Relaxed crystal structures

Mg4Te3S (Pmm2), relaxed in r2SCAN+rVV10:
{"group": "Pmm2", "cell": {"a": 4.413, "b": 8.891, "c": 6.171}, "sites": [["Mg", "1a", 0, 0, 0], ["Mg", "1b", 0, 0.5, 0.0623], ["Mg", "2h", 0.5, 0.2737, 0.4969], ["Te", "1c", 0.5, 0, 0.2703], ["Te", "2g", 0, 0.2645, 0.7666], ["S", "1d", 0.5, 0.5, 0.2635]]}
